Relaxed crystal structures

In4(P2O7)3 (C2), relaxed in r2SCAN:
{"group": "C2", "cell": {"a": 11.098, "b": 7.798, "c": 9.812, "beta": 91.95}, "sites": [["In", "4c", 0.7449, 0.21, 0.7679], ["In", "4c", 0.7455, 0.7952, 0.7441], ["P", "4c", 0.8677, 0.0103, 0.0266], ["P", "4c", 0.8627, -0.0034, 0.477], ["P", "4c", 0.4753, 0.0094, 0.8382], ["O", "4c", 0.8107, 0.9926, 0.8828], ["O", "4c", 0.8141, 0.1649, 0.0907], ["O", "4c", 0.8674, 0.8456, 0.1054], ["O", "4c", 0.8101, 0.0086, 0.6207], ["O", "4c", 0.8583, 0.1665, 0.4042], ["O", "4c", 0.8043, 0.8469, 0.4048], ["O", "4c", 0.5998, -0.0002, 0.7719], ["O", "4c", 0.4103, 0.1652, 0.7804], ["O", "4c", 0.4065, 0.8429, 0.8192], ["O", "2a", 0, 0.0647, 0], ["O", "2b", 0, 0.9428, 0.5], ["O", "2a", 0, 0.5374, 0]]}

InPO4 (Pnma), relaxed in r2SCAN:
{"group": "Pnma", "cell": {"a": 10.023, "b": 6.084, "c": 4.995}, "sites": [["In", "4c", 0.2801, 0.25, 0.9223], ["P", "4c", 0.0901, 0.25, 0.3717], ["O", "4c", 0.1151, 0.25, 0.6712], ["O", "4c", 0.4413, 0.25, 0.1838], ["O", "8d", 0.161, 0.0525, 0.2287]]}

InPO4 (Pmn21), relaxed in r2SCAN:
{"group": "Pmn2_1", "cell": {"a": 6.157, "b": 4.751, "c": 4.717}, "sites": [["In", "2a", 0, 0.0841, 0.925], ["P", "2a", 0, 0.6548, 0.3727], ["O", "2a", 0, 0.6905, 0.6932], ["O", "2a", 0, 0.349, 0.2847], ["O", "4b", 0.1965, 0.8153, 0.237]]}

InPO4 (Pmn21), relaxed in r2SCAN:
{"group": "Pmn2_1", "cell": {"a": 6.101, "b": 14.781, "c": 4.884}, "sites": [["In", "2a", 0, 0.0221, 0.922], ["In", "2a", 0, 0.3647, 0.581], ["In", "2a", 0, 0.6818, 0.5963], ["P", "2a", 0, 0.8901, 0.3725], ["P", "2a", 0, 0.2312, 0.1367], ["P", "2a", 0, 0.5495, 0.1465], ["O", "2a", 0, 0.9074, 0.6786], ["O", "2a", 0, 0.2499, 0.8323], ["O", "2a", 0, 0.5597, 0.8355], ["O", "2a", 0, 0.789, 0.3185], ["O", "2a", 0, 0.1302, 0.1922], ["O", "2a", 0, 0.4517, 0.2366], ["O", "4b", 0.1971, 0.9385, 0.2278], ["O", "4b", 0.1982, 0.2782, 0.285], ["O", "4b", 0.197, 0.6021, 0.2765]]}

InPO4 (Imma), relaxed in r2SCAN:
{"group": "Imma", "cell": {"a": 11.003, "b": 13.84, "c": 6.623}, "sites": [["In", "4b", 0.5, 0.5, 0], ["In", "8g", 0.25, 0.367, 0.25], ["P", "4e", 0.5, 0.25, 0.1071], ["P", "8g", 0.25, 0.5753, 0.25], ["O", "8i", 0.3824, 0.25, 0.2441], ["O", "16j", 0.3581, 0.5006, 0.2214], ["O", "16j", 0.2303, 0.6356, 0.0638], ["O", "8h", 0.5, 0.3442, 0.991]]}
